Computed properties of MgSnAt4 (C2/m)

The starting structure is a guess, made by putting other elements into a structure that a learned potential had relaxed, and scaling its cell.

How was it computed?
The geometry is from HSE06+D3 (VASP, 450 eV cutoff) under symmetry constraints. Single-point runs followed with the hybrid HISS+SOC (our DFT code). Values from r2SCAN+D3(BJ) (our DFT code) follow a separate relaxation.

Computing times, on virtual CPUs of a shared AMD EPYC server
Method | k-points | One run
HSE06+D3 (VASP) | 4×2×4 | not given
r2SCAN+D3(BJ) (our DFT code) | 6×4×6 | 2.1 min on 1 CPU
r2SCAN+rVV10 (VASP) | 6×4×6 | not given
MGGAC (VASP) | 6×4×6 | not given
HISS+SOC (our DFT code) | 3×2×3 | 2.8 min on 6 CPUs
One run is the wall time to compute the 6-atom cell from scratch, at fixed geometry with those k-points, plus any analysis of its bands, orbitals and charges, which differs between methods. Semilocal runs correct the energies, forces and stresses of HSE06+D3 (VASP) for a coarse k-mesh, and a single run's time leaves them out.

Spin-orbit coupling splits the 6p bands of At by 2 eV or more, so the gaps, masses and densities of states of a method without it are rough. HSE06+D3 (VASP): In tests on layered crystals, this functional mostly had a layer's own lattice within 1%, but put the layers 2 to 3% too far apart. HISS is a doubly range-separated hybrid on PBE, with exact exchange only at middle range. The HSE06+D3 k-mesh is coarse, which can put its gap about 0.05 eV off.

What does the calculation predict?
Property | Method and value
Band gap (eV) | HSE06+D3 gives 2.06, r2SCAN+D3(BJ) gives 1.76, HISS+SOC gives 1.62
Formation energy (eV/atom) | r2SCAN+D3(BJ) gives −0.929
Volume per atom (Å³) | HSE06+D3 gives 41.54, r2SCAN+D3(BJ) gives 40.89
Harmonic-mean electron mass (m_e) | r2SCAN+D3(BJ) gives 0.277
Harmonic-mean hole mass (m_e) | r2SCAN+D3(BJ) gives 0.52

In HSE06+D3 the gap is indirect; the valence edge is mainly At p and Sn s; the conduction edge is mainly Sn p.

What is known of its stability?
At 0 K, rVV10 in our DFT code finds no imaginary vibration at the zone centre.

Where are the atoms?
The crystal is monoclinic (C2/m). Its primitive cell in POSCAR format:
MgSnAt4
1.0
0 4.4016 0
-3.5842 0 6.9238
8.1889 -2.2008 -0.0186
Mg Sn At
1 1 4
Direct
0 0 0
0.5 0.5 0
0.1267 0.8147 0.2534
0.8733 0.1853 0.7466
0.3787 0.7314 0.7574
0.6213 0.2686 0.2426

Mg has 6 At at 3.03 to 3.06 Å; Sn has 6 At at 3.24 Å.